Relaxed point defects in BaV8O21 (P-1)

Each is one defect in a periodic cell, named by the atoms that it adds and removes. Nearby atoms may have rearranged, and its site needn't be the most stable one. Unless it was free, the lattice is the bulk crystal's, which may come from another functional.

One V vacancy (Ba4O84V31, net moment 1 μB), relaxed in r2SCAN:
119
Lattice="5.3389 -7.5498 -0.042 19.5553 -7.5691 -0.0282 10.7001 -14.9457 14.7784" pbc="T T T"
O 0.049 -0.042 0.031
O 12.532 -7.648 0.101
O 12.499 -10.538 0.44
O 16.069 -10.483 0.424
O 19.579 -10.555 0.49
O 3.616 -2.885 0.494
O 10.698 -5.845 0.604
O 23.168 -13.369 0.67
O 19.612 -13.343 0.702
O 7.186 -5.791 0.663
V 21.393 -13.764 1.045
V 10.726 -10.398 1.022
V 14.281 -10.401 1
V 17.812 -10.391 1.009
V 21.384 -10.398 1.024
V 5.414 -6.22 1.05
V 12.473 -6.242 1.057
V 8.961 -6.029 1.199
O 14.354 -11.908 1.9
O 21.443 -11.881 2.032
O 17.704 -11.844 2.067
O 14.27 -9.283 2.111
O 7.137 -9.226 2.072
O 10.764 -9.235 2.104
O 17.835 -9.212 2.075
O 5.384 -4.296 2.08
O 21.431 -14.446 2.497
O 9.033 -6.906 2.519
O 17.682 -14.239 2.595
O 5.475 -6.814 2.552
O 23.261 -12.816 3.711
O 19.761 -12.569 3.779
V 18.143 -12.258 3.835
O 12.587 -12.436 3.862
V 10.853 -12.221 3.939
V 21.655 -12.229 3.908
O 13.355 -10.922 4.318
O 27.088 -18.355 4.537
Ba 23.242 -15.53 4.517
O 14.526 -11.032 4.487
O 17.94 -10.791 4.483
O 10.734 -10.759 4.562
Ba 10.552 -7.933 4.603
O 17.572 -13.291 5.261
O 10.699 -13.362 5.47
O 21.476 -13.393 5.452
O 14.452 -13.574 5.74
O 17.691 -16.579 6.465
O 21.553 -16.583 6.473
O 24.887 -16.529 6.499
O 9.068 -9.083 6.593
O 24.925 -19.483 6.699
V 26.699 -20.128 6.933
V 17.822 -12.543 6.892
O 12.506 -11.976 6.897
V 10.757 -12.605 7.048
O 8.956 -12.041 7.043
O 16.08 -11.98 7.038
V 14.285 -12.66 7.081
O 19.623 -18.185 7.591
V 17.842 -17.674 7.621
V 24.947 -17.669 7.615
O 26.707 -18.304 7.681
V 21.414 -17.661 7.651
O 23.202 -18.322 7.769
V 8.971 -10.174 7.751
O 17.959 -13.736 7.936
O 10.743 -10.8 7.875
O 26.519 -21.25 8.056
O 10.841 -13.77 8.133
O 14.19 -13.668 8.341
O 25.006 -16.864 9.149
O 17.884 -16.819 9.139
O 21.37 -16.791 9.147
O 14.229 -16.842 9.19
Ba 24.924 -22.205 10.093
O 17.762 -19.391 10.105
O 24.829 -19.435 10.122
O 21.186 -19.329 10.102
Ba 12.549 -14.667 10.165
O 8.728 -11.825 10.177
V 17.673 -17.911 10.706
V 21.228 -17.892 10.745
V 24.784 -17.949 10.725
V 14.102 -17.938 10.79
O 16.029 -17.549 10.862
O 23.15 -17.527 10.862
O 12.44 -17.445 10.942
O 19.573 -17.389 10.923
O 26.695 -23.235 12.137
O 23.205 -23.188 12.19
O 30.334 -23.238 12.168
O 14.224 -15.698 12.173
O 21.469 -20.867 12.549
O 30.266 -25.808 12.636
O 24.973 -20.883 12.621
O 17.811 -20.838 12.564
O 17.834 -18.197 12.65
O 21.455 -18.224 12.642
O 28.54 -20.924 12.659
O 14.321 -18.268 12.658
V 23.18 -23.964 13.585
V 26.749 -23.894 13.6
V 30.311 -23.942 13.6
V 21.424 -19.726 13.621
V 14.319 -19.717 13.668
V 17.87 -19.693 13.66
V 24.979 -19.716 13.7
V 14.289 -16.251 13.694
O 24.971 -24.306 13.996
O 28.538 -24.3 14
O 16.108 -16.711 14.049
O 19.64 -19.582 14.108
O 12.49 -16.771 14.05
O 32.08 -27.167 14.212
O 23.198 -19.659 14.291
O 16.095 -19.6 14.268
O 19.608 -22.465 14.648
O 26.744 -22.528 14.719
